Relaxed surfaces of Mg2SiSeCs2 (Pmma)

Miller indices refer to the conventional cell with roughly a = 6.7 Å, b = 6.7 Å, c = 8.2 Å. A slab's termination, or an adsorbate's site, needn't be the most stable one. Unless it was free, the lattice is the bulk crystal's, which may come from another functional.

A (001) slab (8 Cs, 8 Mg, 4 Se and 4 Si atoms), relaxed in r2SCAN+rVV10:
24
Lattice="6.5511 0 0 0 6.6104 0 0 0 31.3562" pbc="T T F"
Cs 1.638 0 8.142
Cs 4.913 3.305 8.23
Si 4.913 0 9.807
Se 1.638 3.305 10.005
Mg 0.002 1.489 11.34
Mg 3.273 1.489 11.34
Mg 0.002 5.121 11.34
Mg 3.273 5.121 11.34
Se 4.913 3.305 12.72
Si 1.638 0 12.88
Cs 1.638 3.305 14.411
Cs 4.913 0 14.494
Cs 1.638 0 16.863
Cs 4.913 3.305 16.946
Si 4.913 0 18.477
Se 1.638 3.305 18.636
Mg 3.278 1.489 20.016
Mg 6.549 1.489 20.016
Mg 3.278 5.121 20.016
Mg 6.549 5.121 20.016
Se 4.913 3.305 21.351
Si 1.638 0 21.549
Cs 1.638 3.305 23.126
Cs 4.913 0 23.214

A (001) slab (12 Cs, 12 Mg, 6 Se and 6 Si atoms), relaxed in r2SCAN+rVV10 with the first 12 atoms held:
36
Lattice="6.5511 0 0 0 6.6104 0 0 0 40.026" pbc="T T F"
Cs 1.638 0 16.86
Cs 4.913 3.305 16.949
Si 4.913 0 18.474
Se 1.638 3.305 18.648
Mg 0 1.481 20.013
Mg 3.276 1.481 20.013
Mg 0 5.129 20.013
Mg 3.276 5.129 20.013
Se 4.913 3.305 21.378
Si 1.638 0 21.552
Cs 1.638 3.305 23.076
Cs 4.913 0 23.166
Cs 1.638 0 8.142
Cs 4.913 3.305 8.23
Si 4.913 0 9.807
Se 1.638 3.305 10.005
Mg 0.002 1.489 11.34
Mg 3.273 1.489 11.34
Mg 0.002 5.121 11.34
Mg 3.273 5.121 11.34
Se 4.913 3.305 12.72
Si 1.638 0 12.88
Cs 1.638 3.305 14.411
Cs 4.913 0 14.494
Cs 1.638 0 25.532
Cs 4.913 3.305 25.615
Si 4.913 0 27.146
Se 1.638 3.305 27.306
Mg 3.278 1.489 28.686
Mg 6.549 1.489 28.686
Mg 3.278 5.121 28.686
Mg 6.549 5.121 28.686
Se 4.913 3.305 30.021
Si 1.638 0 30.219
Cs 1.638 3.305 31.796
Cs 4.913 0 31.884
